Relaxed structures from a DFT study of F on C's site in SiC (P63mc)

They can include metastable forms and reference structures, such as a clean host or a free molecule. Learned potentials proposed many of the starting structures, and made any amorphous part.

A periodic cell (C91FSi92, charge +1), relaxed in r2SCAN:
184
Lattice="1.5389 7.9964 10.0772 10.7724 7.9964 0 -9.2335 10.6619 0" pbc="T T T"
Si -3.077 5.328 0.006
Si -4.619 7.992 0.003
Si -1.545 7.989 0.008
Si 1.537 7.991 0.003
Si -3.088 10.655 0.011
Si -0.006 10.655 0.007
Si -1.544 13.328 0.004
Si 1.532 13.325 0.001
Si 4.615 13.325 -0.001
Si 3.075 15.996 0.002
C 1.603 2.699 1.78
C 0.003 5.323 1.888
C 3.096 5.342 1.871
C -4.619 7.991 1.891
C -1.543 7.989 1.894
C 1.537 7.992 1.889
C 4.617 8.003 1.881
C 7.69 7.997 1.881
C -6.16 10.662 1.889
C -3.084 10.658 1.895
C -0.002 10.66 1.891
C 3.074 10.663 1.885
C 6.16 10.662 1.884
C 9.248 10.653 1.886
C -4.6 13.334 1.877
C -1.533 13.332 1.889
C 1.538 13.332 1.888
C 4.614 13.332 1.887
C 7.704 13.314 1.898
C -3.074 15.999 1.885
C 0 16.001 1.885
C 3.07 16.007 1.894
C 1.537 18.674 1.889
Si 10.838 9.811 2.229
Si -1.528 4.427 2.533
Si 1.565 4.465 2.478
Si -3.08 7.098 2.523
Si -0.003 7.103 2.518
Si 3.082 7.117 2.511
Si 6.148 7.109 2.517
Si -4.621 9.768 2.521
Si -1.543 9.768 2.519
Si 1.535 9.771 2.518
Si 4.614 9.777 2.515
Si 7.688 9.762 2.521
Si -6.124 12.444 2.48
Si -3.067 12.437 2.515
Si 0 12.438 2.52
Si 3.076 12.44 2.517
Si 6.154 12.438 2.519
Si -4.606 15.109 2.512
Si -1.54 15.106 2.521
Si 1.533 15.11 2.521
Si 4.609 15.111 2.521
Si -0.018 17.773 2.524
Si 3.07 17.786 2.534
F 2.07 20.772 3.919
C 1.576 4.481 4.391
C -0.012 7.085 4.411
C 3.074 7.122 4.406
C 7.628 9.741 4.41
C -4.638 9.769 4.414
C -1.55 9.762 4.412
C 1.525 9.766 4.41
C 4.594 9.775 4.409
C 9.263 12.334 4.432
C -6.109 12.444 4.392
C -3.066 12.428 4.409
C 0.001 12.435 4.414
C 3.072 12.441 4.41
C 6.148 12.438 4.411
C -4.612 15.104 4.409
C -1.551 15.089 4.415
C 1.529 15.109 4.415
C 4.595 15.127 4.413
C 7.695 15.076 4.415
C -0.068 17.729 4.413
C -3.108 17.757 4.411
C 3.001 17.847 4.433
Si -0.003 5.306 5.039
Si -1.547 7.984 5.036
Si 1.525 7.99 5.032
Si 4.605 8.003 5.035
Si -3.088 10.651 5.036
Si -0.011 10.656 5.032
Si 3.061 10.662 5.03
Si 6.123 10.664 5.035
Si -4.574 13.331 5.036
Si -1.535 13.317 5.038
Si 1.537 13.329 5.037
Si 4.606 13.341 5.03
Si 7.705 13.287 5.04
Si -6.127 16.028 5.035
Si -3.081 15.987 5.039
Si -0.019 15.968 5.045
Si 3.047 16.026 5.043
Si 6.15 15.983 5.036
Si -1.588 18.633 5.041
Si 4.595 18.662 5.042
Si 9.147 10.519 5.14
Si 1.37 18.656 5.142
Si 3.307 21.456 5.054
C 1.53 7.992 6.919
C -3.086 10.659 6.923
C -0.009 10.658 6.92
C 3.071 10.662 6.918
C 6.148 10.658 6.92
C -4.62 13.325 6.923
C -1.546 13.321 6.927
C 1.533 13.328 6.924
C 4.613 13.334 6.914
C 7.695 13.319 6.925
C 10.771 13.317 6.923
C -6.159 15.992 6.923
C -3.084 15.988 6.928
C -0.011 15.983 6.934
C 3.067 15.999 6.929
C 6.15 15.993 6.922
C 9.227 15.986 6.922
C -4.624 18.655 6.922
C -1.551 18.651 6.932
C 4.606 18.661 6.924
C 3.053 21.309 6.88
C 1.51 18.635 6.995
C -0.031 21.31 6.992
Si -0.009 8.881 7.547
Si 3.072 8.882 7.541
Si 1.53 11.551 7.541
Si 4.617 11.557 7.531
Si 3.073 14.217 7.549
Si 6.155 14.217 7.546
Si -1.546 11.546 7.553
Si 7.673 11.553 7.574
Si -3.079 14.214 7.562
Si -0.008 14.208 7.561
Si 9.23 14.212 7.554
Si -7.699 16.88 7.552
Si -4.618 16.88 7.56
Si -1.548 16.874 7.565
Si 1.526 16.859 7.583
Si 4.611 16.88 7.556
Si 7.689 16.879 7.553
Si -3.088 19.544 7.558
Si -0.024 19.533 7.606
Si 3.063 19.529 7.556
Si 6.151 19.543 7.557
Si 1.518 22.209 7.554
Si 4.621 22.215 7.557
C 3.078 8.883 9.434
C 1.538 11.552 9.434
C 4.639 11.566 9.414
C 3.078 14.214 9.446
C 6.159 14.222 9.44
C 9.233 14.215 9.448
C 4.611 16.882 9.45
C 7.692 16.883 9.447
C 10.769 16.88 9.443
C 3.07 19.549 9.447
C 6.151 19.547 9.45
C 1.538 22.208 9.445
C 4.608 22.211 9.447
C 3.075 24.875 9.449
C -1.543 11.55 9.45
C -3.078 14.211 9.456
C -0.002 14.21 9.456
C -4.62 16.879 9.454
C -1.543 16.877 9.458
C 1.533 16.869 9.47
C -3.083 19.547 9.453
C -0.013 19.54 9.482
C -1.543 22.218 9.461
Si 1.537 7.994 10.045
Si -0.005 10.664 10.045
Si 3.11 10.681 9.992
Si 1.539 13.327 10.07
Si 4.626 13.335 10.058
Si 7.692 13.332 10.075
Si 6.153 15.995 10.07
Si 9.227 15.992 10.069
Si -4.619 18.656 10.072
Si 4.611 18.658 10.075
Si 7.69 18.657 10.073
Si -3.073 21.327 10.066
Si 1.534 23.987 10.074

A periodic cell (C91FSi92, charge -1), relaxed in r2SCAN:
184
Lattice="1.5389 7.9964 10.0772 10.7724 7.9964 0 -9.2335 10.6619 0" pbc="T T T"
Si 1.475 2.623 0.001
Si 3.068 5.312 0.004
Si 1.543 7.992 0.003
Si 4.616 7.994 0
Si 3.086 10.662 0.005
Si -0.013 1.784 1.821
C 1.602 2.683 1.897
C -0.005 5.316 1.891
C 3.07 5.32 1.898
C -4.618 8.002 1.877
C -1.538 7.992 1.885
C 1.537 7.989 1.888
C 4.616 7.99 1.889
C 7.704 8.004 1.889
C -6.148 10.662 1.88
C -3.069 10.664 1.88
C -0.001 10.662 1.883
C 3.071 10.662 1.889
C 6.134 10.665 1.876
C 9.153 10.705 1.857
C -4.603 13.324 1.88
C -1.529 13.334 1.881
C 1.54 13.338 1.884
C 4.614 13.328 1.883
C 7.678 13.338 1.875
C -3.077 15.993 1.886
C 0.002 16.005 1.892
C 3.088 15.993 1.88
C 1.554 18.595 1.895
Si -1.568 4.448 2.508
Si 1.533 4.41 2.542
Si -3.086 7.112 2.506
Si -0.001 7.093 2.517
Si 3.076 7.094 2.516
Si 6.166 7.109 2.514
Si -4.609 9.777 2.512
Si -1.536 9.77 2.513
Si 1.535 9.768 2.514
Si 4.604 9.769 2.509
Si 7.672 9.79 2.507
Si -6.138 12.436 2.521
Si -3.065 12.444 2.51
Si 0.006 12.443 2.512
Si 3.074 12.443 2.513
Si 6.148 12.438 2.51
Si -4.617 15.098 2.517
Si -1.53 15.115 2.513
Si 1.545 15.12 2.512
Si 4.619 15.104 2.51
Si 0.023 17.791 2.538
Si 3.091 17.764 2.522
F 0.915 20.784 4.17
C 1.494 4.322 4.439
C 0.003 7.082 4.41
C 3.069 7.069 4.409
C -4.581 9.766 4.409
C -1.529 9.767 4.404
C 1.529 9.762 4.406
C 4.577 9.758 4.403
C 7.596 9.787 4.413
C -6.069 12.402 4.412
C -3.042 12.447 4.407
C 0.011 12.445 4.403
C 3.071 12.44 4.406
C 6.137 12.439 4.41
C 9.171 12.506 4.414
C -4.61 15.097 4.413
C -1.514 15.135 4.409
C 1.546 15.124 4.406
C 4.628 15.091 4.408
C 7.681 15.123 4.401
C 3.157 17.725 4.411
C -3.058 17.773 4.407
C 0.081 17.871 4.436
Si -0.01 5.299 5.044
Si -1.537 7.987 5.025
Si 1.538 7.979 5.03
Si 4.614 7.975 5.025
Si -3.055 10.665 5.032
Si 0.001 10.663 5.028
Si 3.057 10.659 5.03
Si 6.083 10.663 5.038
Si -4.579 13.323 5.038
Si -1.513 13.346 5.031
Si 1.54 13.343 5.025
Si 4.608 13.324 5.035
Si 7.652 13.374 5.039
Si -6.181 15.936 5.039
Si -3.069 15.999 5.032
Si 0.032 16.05 5.039
Si 3.097 15.977 5.039
Si 6.156 15.997 5.034
Si 4.668 18.636 5.036
Si -1.519 18.678 5.041
Si 8.969 10.808 5.063
Si 1.744 18.717 5.108
Si 3.133 21.121 5.108
C 1.539 7.987 6.912
C -3.071 10.661 6.917
C 0 10.661 6.91
C 3.073 10.66 6.912
C 6.138 10.662 6.924
C -4.604 13.328 6.926
C -1.53 13.334 6.916
C 1.542 13.339 6.905
C 4.611 13.326 6.923
C 7.68 13.333 6.928
C 10.768 13.321 6.926
C -6.157 15.984 6.923
C -3.071 15.994 6.92
C 0.007 16.005 6.927
C 3.085 15.992 6.93
C 6.156 15.992 6.924
C 9.226 15.982 6.904
C -4.612 18.651 6.903
C -1.534 18.665 6.926
C 4.629 18.656 6.931
C -0.004 21.327 6.897
C 1.563 18.65 6.978
C 3.1 21.313 6.978
Si -0.008 8.875 7.535
Si 3.083 8.877 7.54
Si 1.538 11.562 7.537
Si 0.007 14.222 7.548
Si -4.615 16.879 7.546
Si 0.009 19.541 7.549
Si -1.535 11.554 7.551
Si 4.604 11.551 7.568
Si 7.672 11.557 7.562
Si -3.068 14.218 7.553
Si 3.077 14.215 7.559
Si 6.144 14.217 7.565
Si 9.23 14.214 7.556
Si -7.695 16.876 7.563
Si -1.535 16.888 7.554
Si 1.547 16.876 7.57
Si 4.622 16.881 7.561
Si 7.698 16.88 7.552
Si -3.081 19.544 7.551
Si 3.095 19.542 7.596
Si 6.167 19.547 7.556
Si 1.551 22.212 7.553
Si 4.63 22.213 7.57
C 3.116 8.864 9.406
C -1.537 11.548 9.429
C 4.601 11.543 9.446
C 1.537 11.588 9.404
C -3.075 14.216 9.445
C -0.001 14.218 9.446
C -4.611 16.88 9.44
C -1.536 16.886 9.449
C 7.69 16.88 9.448
C 10.738 16.861 9.402
C -3.07 19.547 9.444
C 6.157 19.549 9.448
C 0.011 19.555 9.444
C -1.542 22.21 9.447
C 1.54 22.217 9.447
C 3.079 24.893 9.444
C 3.078 14.216 9.454
C 6.148 14.212 9.458
C 9.229 14.213 9.45
C 1.542 16.875 9.462
C 4.618 16.883 9.454
C 3.089 19.547 9.475
C 4.627 22.221 9.459
Si 1.543 8.071 10.075
Si 0.044 10.634 10.052
Si -1.539 13.317 10.061
Si 1.537 13.324 10.068
Si 7.692 13.327 10.076
Si -3.078 15.991 10.067
Si -0.001 15.989 10.075
Si 9.233 15.993 10.066
Si -4.61 18.656 10.062
Si -1.532 18.665 10.068
Si 1.545 18.657 10.076
Si 7.702 18.662 10.063
Si -3.094 21.324 10.069
Si 0.004 21.331 10.071
Si 3.085 21.333 10.075
Si 6.158 21.326 10.074
Si 1.549 24.006 10.074
Si 4.613 24.005 10.07

A periodic cell (C47FSi48, charge -1), relaxed in r2SCAN:
96
Lattice="0 0 10.0772 9.2335 5.3309 0 0 10.6619 0" pbc="T T T"
Si 1.523 2.661 0.026
Si 3.077 5.342 0.012
Si 1.524 8.002 0.001
Si 3.064 10.668 0.006
Si 4.625 13.328 0.011
C 7.587 8.027 1.763
C 1.5 2.649 1.921
C 4.613 2.664 1.893
C 3.063 5.334 1.898
C 6.138 5.325 1.867
C 9.189 5.327 1.862
C 1.513 8.011 1.891
C 4.576 8.001 1.857
C 9.225 10.645 1.888
C 3.052 10.67 1.9
C 6.138 10.654 1.88
C 7.682 13.311 1.872
Si 3.07 1.788 2.532
Si 1.53 4.421 2.527
Si 4.609 4.442 2.52
Si 3.05 7.121 2.511
Si 6.111 7.11 2.479
Si 9.062 7.139 2.456
Si 7.673 9.739 2.507
Si 1.486 9.802 2.536
Si 4.594 9.768 2.511
Si 6.155 12.423 2.513
Si 9.219 12.426 2.514
Si 7.671 15.088 2.506
C 1.58 4.447 4.429
C 4.619 4.432 4.417
C 0.01 7.071 4.408
C 3.054 7.141 4.404
C 6.063 7.073 4.356
C 7.731 9.642 4.398
C 1.447 9.844 4.43
C 4.604 9.761 4.403
C 3.243 12.448 4.426
C 6.22 12.382 4.404
C 7.638 15.025 4.382
F 0.84 1.72 4.73
Si 6.162 5.329 5.022
Si 3.107 5.375 5.04
Si 7.713 7.676 4.966
Si 1.506 8.031 5.03
Si 4.601 7.995 5.018
Si 6.187 10.593 5.02
Si 9.227 10.607 5.032
Si 3.068 10.666 5.037
Si 4.736 13.315 5.041
Si 7.719 13.285 5.027
Si 8.995 5.413 5.115
Si 1.933 2.821 5.188
C 0.01 5.325 6.917
C 3.095 5.341 6.931
C 6.159 5.327 6.916
C 1.544 7.996 6.918
C 4.62 7.999 6.906
C 7.715 7.995 6.905
C 3.085 10.667 6.923
C 6.164 10.659 6.903
C 4.651 13.331 6.935
C 7.712 13.319 6.92
C 1.617 2.702 6.991
C 0.017 10.653 6.974
Si 0.007 3.554 7.541
Si 1.545 6.222 7.55
Si 7.704 6.227 7.532
Si 3.079 8.89 7.548
Si 6.173 8.887 7.516
Si 4.632 11.547 7.548
Si 7.703 11.538 7.546
Si 3.138 3.583 7.619
Si 4.634 6.23 7.551
Si 0.016 8.881 7.564
Si 1.554 11.548 7.569
Si 6.183 14.22 7.559
C 4.612 6.226 9.444
C 7.678 6.219 9.429
C 3.06 8.894 9.443
C 6.122 8.898 9.399
C 9.231 8.881 9.438
C 7.691 11.539 9.443
C 4.61 11.555 9.449
C 6.162 14.214 9.449
C 9.224 14.204 9.448
C 1.531 0.894 9.46
C 3.091 3.565 9.491
C 1.537 6.22 9.45
Si 7.656 8.005 10.01
Si 6.152 5.333 10.064
Si 9.211 5.333 10.067
Si 4.6 8.007 10.053
Si 6.144 10.653 10.064
Si 9.229 10.651 10.072
Si 7.692 13.315 10.07

A periodic cell (C91FSi92, atomic moments summing to 0.3 μB), relaxed in r2SCAN:
184
Lattice="1.5389 7.9964 10.0772 10.7724 7.9964 0 -9.2335 10.6619 0" pbc="T T T"
Si -3.073 5.321 0.003
Si -4.619 7.994 0.006
Si -1.543 7.99 0.009
Si 1.538 7.994 0.003
Si -3.088 10.658 0.013
Si -0.007 10.657 0.007
Si -1.542 13.326 0.004
Si 1.537 13.329 0
Si 4.618 13.328 0.001
Si 3.074 16.003 0.001
C 1.615 2.707 1.825
C 0.003 5.32 1.89
C 3.094 5.343 1.877
C -4.617 7.994 1.893
C -1.543 7.989 1.894
C 1.536 7.994 1.89
C 4.617 8.003 1.884
C 7.691 7.995 1.881
C -6.163 10.667 1.895
C -3.085 10.656 1.897
C -0.004 10.659 1.893
C 3.071 10.665 1.885
C 6.151 10.662 1.884
C 9.196 10.67 1.883
C -4.598 13.332 1.882
C -1.534 13.327 1.889
C 1.54 13.332 1.885
C 4.617 13.33 1.889
C 7.704 13.318 1.895
C -3.072 15.995 1.886
C -0.002 15.991 1.882
C 3.076 16.005 1.894
C 1.528 18.621 1.886
Si 10.802 9.79 1.984
Si -1.533 4.419 2.538
Si 1.565 4.459 2.5
Si -3.08 7.097 2.522
Si -0.002 7.099 2.52
Si 3.082 7.116 2.51
Si 6.151 7.107 2.515
Si -4.625 9.77 2.526
Si -1.544 9.766 2.522
Si 1.534 9.772 2.518
Si 4.611 9.778 2.514
Si 7.679 9.764 2.523
Si -6.127 12.45 2.504
Si -3.068 12.436 2.516
Si 0.004 12.439 2.517
Si 3.076 12.442 2.517
Si 6.158 12.436 2.519
Si -4.607 15.108 2.512
Si -1.536 15.102 2.517
Si 1.537 15.112 2.519
Si 4.61 15.11 2.52
Si -0.017 17.762 2.525
Si 3.063 17.785 2.541
F 2.147 20.775 4.082
C 1.595 4.5 4.406
C -0.007 7.084 4.414
C 3.082 7.128 4.404
C 7.619 9.738 4.409
C -4.633 9.769 4.418
C -1.546 9.761 4.415
C 1.526 9.768 4.41
C 4.596 9.777 4.409
C 9.271 12.323 4.435
C -6.07 12.45 4.411
C -3.05 12.43 4.411
C 0.006 12.437 4.41
C 3.074 12.441 4.41
C 6.152 12.437 4.412
C -4.603 15.107 4.412
C -1.546 15.089 4.414
C 1.53 15.115 4.412
C 4.594 15.128 4.414
C 7.695 15.074 4.415
C -0.073 17.729 4.413
C -3.107 17.757 4.41
C 2.998 17.861 4.438
Si 0.004 5.301 5.041
Si -1.545 7.98 5.033
Si 1.532 7.991 5.031
Si 4.609 8.006 5.032
Si -3.084 10.655 5.036
Si -0.007 10.659 5.034
Si 3.064 10.662 5.032
Si 6.126 10.662 5.036
Si -4.553 13.333 5.041
Si -1.526 13.32 5.037
Si 1.54 13.334 5.031
Si 4.609 13.338 5.032
Si 7.714 13.279 5.042
Si -6.117 16.038 5.037
Si -3.074 15.989 5.039
Si -0.017 15.975 5.043
Si 3.045 16.038 5.044
Si 6.15 15.983 5.038
Si -1.589 18.634 5.042
Si 4.598 18.67 5.046
Si 9.167 10.479 5.125
Si 1.348 18.694 5.126
Si 3.323 21.459 5.052
C 1.534 7.991 6.917
C -3.083 10.66 6.923
C -0.006 10.66 6.919
C 3.074 10.664 6.919
C 6.152 10.661 6.922
C -4.604 13.329 6.929
C -1.536 13.325 6.925
C 1.54 13.333 6.916
C 4.615 13.335 6.917
C 7.695 13.318 6.927
C 10.773 13.319 6.924
C -6.147 16 6.923
C -3.076 15.992 6.929
C -0.004 15.989 6.933
C 3.07 16.001 6.93
C 6.153 15.991 6.924
C 9.228 15.986 6.917
C -4.618 18.659 6.917
C -1.549 18.654 6.936
C 4.612 18.662 6.93
C 3.07 21.318 6.889
C 1.516 18.646 6.989
C -0.023 21.31 6.988
Si -0.009 8.88 7.544
Si 3.077 8.881 7.545
Si 1.534 11.556 7.544
Si 4.619 11.558 7.542
Si -1.543 11.549 7.555
Si 7.682 11.552 7.575
Si -3.067 14.217 7.566
Si 0.001 14.212 7.559
Si 3.076 14.219 7.553
Si 6.157 14.215 7.554
Si 9.231 14.211 7.553
Si -7.695 16.878 7.555
Si -4.611 16.887 7.561
Si -1.541 16.878 7.567
Si 1.533 16.871 7.58
Si 4.614 16.88 7.558
Si 7.692 16.879 7.554
Si -3.086 19.548 7.561
Si -0.019 19.537 7.606
Si 3.069 19.536 7.557
Si 6.155 19.546 7.561
Si 1.525 22.21 7.555
Si 4.631 22.221 7.558
C 3.09 8.879 9.429
C -1.543 11.549 9.442
C 1.538 11.565 9.428
C 4.631 11.562 9.422
C 3.078 14.218 9.45
C 6.16 14.221 9.448
C 9.234 14.212 9.446
C 7.691 16.883 9.447
C 10.755 16.871 9.428
C 3.07 19.551 9.449
C 1.54 22.207 9.447
C 4.614 22.214 9.448
C 3.077 24.877 9.442
C -3.075 14.215 9.459
C -0.001 14.213 9.454
C -4.615 16.882 9.455
C -1.541 16.879 9.461
C 1.533 16.873 9.469
C 4.613 16.883 9.452
C -3.081 19.549 9.457
C -0.013 19.539 9.483
C 6.152 19.548 9.453
C -1.542 22.216 9.463
Si 3.084 10.667 10.025
Si 1.534 8.016 10.056
Si 0.012 10.649 10.054
Si 1.539 13.325 10.07
Si 4.623 13.33 10.063
Si 7.695 13.331 10.076
Si 6.156 15.997 10.073
Si 9.228 15.99 10.066
Si -4.62 18.661 10.075
Si 4.612 18.66 10.075
Si 7.695 18.658 10.073
Si -3.079 21.33 10.072
Si 1.54 23.99 10.071

A periodic cell (C47FSi48, atomic moments summing to 0.3 μB), relaxed in r2SCAN:
96
Lattice="0 0 10.0772 9.2335 5.3309 0 0 10.6619 0" pbc="T T T"
Si 6.149 5.326 0.009
Si 1.538 7.994 0.013
Si 4.612 7.996 0.009
Si 6.154 10.661 0.013
Si 7.693 13.322 0.01
C 1.606 2.704 1.769
C 0 0.017 1.893
C 3.089 5.346 1.875
C 6.154 5.329 1.889
C 1.536 8.008 1.903
C 4.624 7.999 1.893
C 7.71 7.987 1.892
C 3.075 10.658 1.885
C 6.165 10.652 1.903
C 9.23 10.66 1.886
C 4.636 13.328 1.875
C 7.701 13.331 1.894
Si 0.076 1.821 2.264
Si 4.616 4.442 2.516
Si 7.68 4.444 2.531
Si 1.553 4.463 2.482
Si 3.077 7.121 2.529
Si 6.151 7.094 2.53
Si 1.528 9.79 2.541
Si 4.615 9.771 2.527
Si 7.704 9.755 2.541
Si 3.103 12.44 2.482
Si 6.166 12.43 2.529
Si 9.231 12.437 2.527
F 0.512 2.078 3.865
C 4.6 4.432 4.401
C 1.543 4.502 4.373
C 3.048 7.145 4.418
C 6.084 7.072 4.418
C 7.715 9.657 4.438
C 1.45 9.849 4.437
C 4.594 9.764 4.418
C 3.131 12.411 4.372
C 6.171 12.392 4.419
C 9.214 12.423 4.418
C 7.629 15.057 4.418
Si 3.08 5.345 5.045
Si 6.11 5.303 5.038
Si 1.494 8.025 5.047
Si 4.582 7.999 5.045
Si 6.159 10.608 5.046
Si 9.222 10.633 5.037
Si 3.047 10.665 5.037
Si 4.629 13.32 5.045
Si 7.68 13.294 5.045
Si 9.05 5.362 5.141
Si 7.631 7.821 5.141
Si 1.961 2.908 5.168
C 1.498 2.641 6.938
C 6.139 5.32 6.933
C 3.069 5.357 6.927
C 1.52 7.999 6.932
C 4.603 7.998 6.933
C 6.149 10.643 6.932
C 9.228 10.65 6.924
C 3.065 10.661 6.923
C 4.635 13.305 6.927
C 7.69 13.313 6.933
C 7.658 7.978 6.994
C 9.2 15.968 6.995
Si 3.091 3.56 7.49
Si 1.532 6.222 7.559
Si 4.606 6.225 7.563
Si 7.67 6.204 7.6
Si 3.064 8.88 7.558
Si 6.133 8.883 7.577
Si 9.21 8.876 7.552
Si 1.52 11.532 7.552
Si 4.616 11.541 7.559
Si 7.684 11.539 7.558
Si 6.157 14.202 7.563
Si 9.22 14.195 7.578
C 0 3.554 9.44
C 3.11 3.571 9.402
C 1.54 11.548 9.44
C 1.535 6.22 9.457
C 4.623 6.226 9.455
C 7.684 6.212 9.477
C 3.073 8.882 9.455
C 6.147 8.888 9.471
C 4.616 11.545 9.456
C 7.69 11.546 9.455
C 6.165 14.216 9.455
C 9.232 14.205 9.472
Si 1.581 2.689 9.992
Si 3.085 5.335 10.061
Si 7.688 7.997 10.061
Si 3.075 10.657 10.074
Si 9.228 10.661 10.074
Si 4.624 13.33 10.061
Si 9.231 15.986 10.061

A periodic cell (C91FSi92, atomic moments summing to 0.3 μB), relaxed in r2SCAN:
184
Lattice="1.5389 7.9964 10.0772 10.7724 7.9964 0 -9.2335 10.6619 0" pbc="T T T"
Si -3.076 5.327 0.002
Si -4.617 7.994 0.003
Si -1.545 7.989 0.005
Si 1.536 7.989 0
Si -3.089 10.656 0.011
Si -0.006 10.654 0.008
Si -1.544 13.329 0.006
C 1.605 2.701 1.756
C -0.001 5.322 1.876
C 3.093 5.339 1.866
C -4.619 7.991 1.891
C -1.544 7.988 1.891
C 1.536 7.99 1.886
C 4.615 8.001 1.878
C 7.69 7.997 1.877
C -6.163 10.66 1.88
C -3.086 10.657 1.895
C -0.004 10.659 1.892
C 3.073 10.661 1.885
C 6.16 10.661 1.882
C 9.244 10.65 1.866
C -4.603 13.332 1.873
C -1.535 13.331 1.889
C 1.539 13.332 1.883
C 4.614 13.331 1.885
C 7.705 13.312 1.894
C -3.073 16 1.878
C -0.001 16.002 1.885
C 3.07 16.009 1.892
C 1.533 18.671 1.868
Si 10.841 9.812 2.23
Si -1.526 4.418 2.528
Si 1.557 4.454 2.475
Si -3.079 7.095 2.52
Si -0.004 7.098 2.516
Si 3.08 7.11 2.515
Si 6.149 7.109 2.513
Si -4.625 9.769 2.52
Si -1.545 9.767 2.519
Si 1.534 9.768 2.517
Si 4.614 9.775 2.514
Si 7.693 9.763 2.517
Si -6.135 12.443 2.478
Si -3.072 12.438 2.519
Si 0.002 12.44 2.517
Si 3.076 12.44 2.514
Si 6.153 12.438 2.514
Si -4.606 15.108 2.509
Si -1.54 15.106 2.519
Si 1.534 15.11 2.517
Si 4.607 15.111 2.517
Si -0.014 17.777 2.519
Si 3.063 17.791 2.53
F 2.011 20.707 3.833
C 1.552 4.493 4.365
C -0.015 7.082 4.409
C 3.075 7.115 4.406
C 7.635 9.741 4.405
C -4.641 9.766 4.413
C -1.553 9.762 4.41
C 1.524 9.765 4.408
C 4.598 9.775 4.406
C 9.263 12.318 4.428
C -6.102 12.418 4.369
C -3.068 12.432 4.41
C 0.002 12.436 4.409
C 3.074 12.44 4.405
C 6.147 12.438 4.407
C -4.603 15.107 4.396
C -1.548 15.092 4.413
C 1.528 15.11 4.41
C 4.592 15.13 4.41
C 7.695 15.072 4.413
C -0.061 17.736 4.409
C -3.107 17.757 4.408
C 2.988 17.857 4.431
Si -0.005 5.294 5.029
Si -1.547 7.982 5.031
Si 1.527 7.982 5.027
Si 4.602 7.999 5.029
Si -3.093 10.657 5.032
Si -0.012 10.656 5.027
Si 3.062 10.66 5.025
Si 6.131 10.661 5.029
Si -4.603 13.34 5.045
Si -1.539 13.317 5.032
Si 1.538 13.33 5.03
Si 4.606 13.342 5.025
Si 7.71 13.278 5.034
Si -6.134 15.994 5.042
Si -3.083 15.986 5.033
Si -0.017 15.976 5.039
Si 3.042 16.036 5.038
Si 6.149 15.983 5.032
Si -1.585 18.634 5.034
Si 4.585 18.667 5.035
Si 9.186 10.483 5.139
Si 1.36 18.706 5.143
Si -7.254 13.579 5.188
C 1.527 7.991 6.913
C -3.087 10.656 6.92
C -0.011 10.658 6.914
C 3.072 10.662 6.911
C 6.151 10.66 6.914
C -4.598 13.316 6.935
C -1.54 13.323 6.922
C 1.535 13.329 6.916
C 4.614 13.335 6.908
C 7.694 13.319 6.92
C 10.772 13.312 6.918
C -6.155 16.012 6.932
C -3.084 15.988 6.925
C -0.009 15.984 6.93
C 3.067 15.999 6.924
C 6.149 15.994 6.919
C 9.226 15.984 6.917
C -4.62 18.659 6.916
C -1.549 18.653 6.928
C 4.605 18.663 6.923
C 1.511 18.635 6.999
C -0.031 21.31 6.995
C 3.046 21.303 6.951
Si -0.01 8.88 7.539
Si 3.071 8.879 7.532
Si -1.549 11.548 7.545
Si 1.53 11.55 7.532
Si 4.619 11.557 7.524
Si 3.074 14.218 7.544
Si 6.155 14.218 7.542
Si 9.233 14.208 7.549
Si -7.698 16.878 7.55
Si 7.69 16.878 7.548
Si 4.627 22.217 7.522
Si 7.678 11.553 7.57
Si -3.074 14.21 7.563
Si -0.005 14.209 7.555
Si -4.618 16.886 7.558
Si -1.548 16.875 7.559
Si 1.527 16.862 7.579
Si 4.609 16.883 7.552
Si -3.086 19.546 7.553
Si -0.021 19.534 7.607
Si 3.061 19.532 7.568
Si 6.153 19.544 7.558
Si 1.519 22.204 7.565
C 3.078 8.882 9.422
C -1.544 11.551 9.441
C 1.537 11.552 9.421
C 4.642 11.566 9.403
C -0.002 14.211 9.449
C 3.077 14.212 9.44
C 6.159 14.222 9.435
C 9.232 14.217 9.443
C 4.611 16.879 9.448
C 7.692 16.883 9.443
C 10.769 16.88 9.433
C -3.083 19.547 9.448
C 4.619 22.217 9.443
C 3.075 24.873 9.445
C -3.074 14.215 9.457
C -4.615 16.879 9.452
C -1.542 16.878 9.454
C 1.533 16.868 9.468
C -0.013 19.54 9.485
C 3.073 19.545 9.459
C 6.151 19.546 9.452
C -1.543 22.219 9.458
C 1.536 22.211 9.456
Si 1.536 7.99 10.038
Si -0.007 10.664 10.037
Si 3.112 10.681 9.982
Si 1.537 13.324 10.064
Si 4.625 13.334 10.055
Si 7.694 13.333 10.071
Si 6.154 15.995 10.067
Si 9.229 15.993 10.065
Si -4.62 18.655 10.067
Si 4.613 18.656 10.075
Si 7.691 18.658 10.071
Si -3.073 21.327 10.065
Si 3.081 21.327 10.071
Si 6.152 21.327 10.072
Si 1.534 23.989 10.073
Si 4.617 23.989 10.074
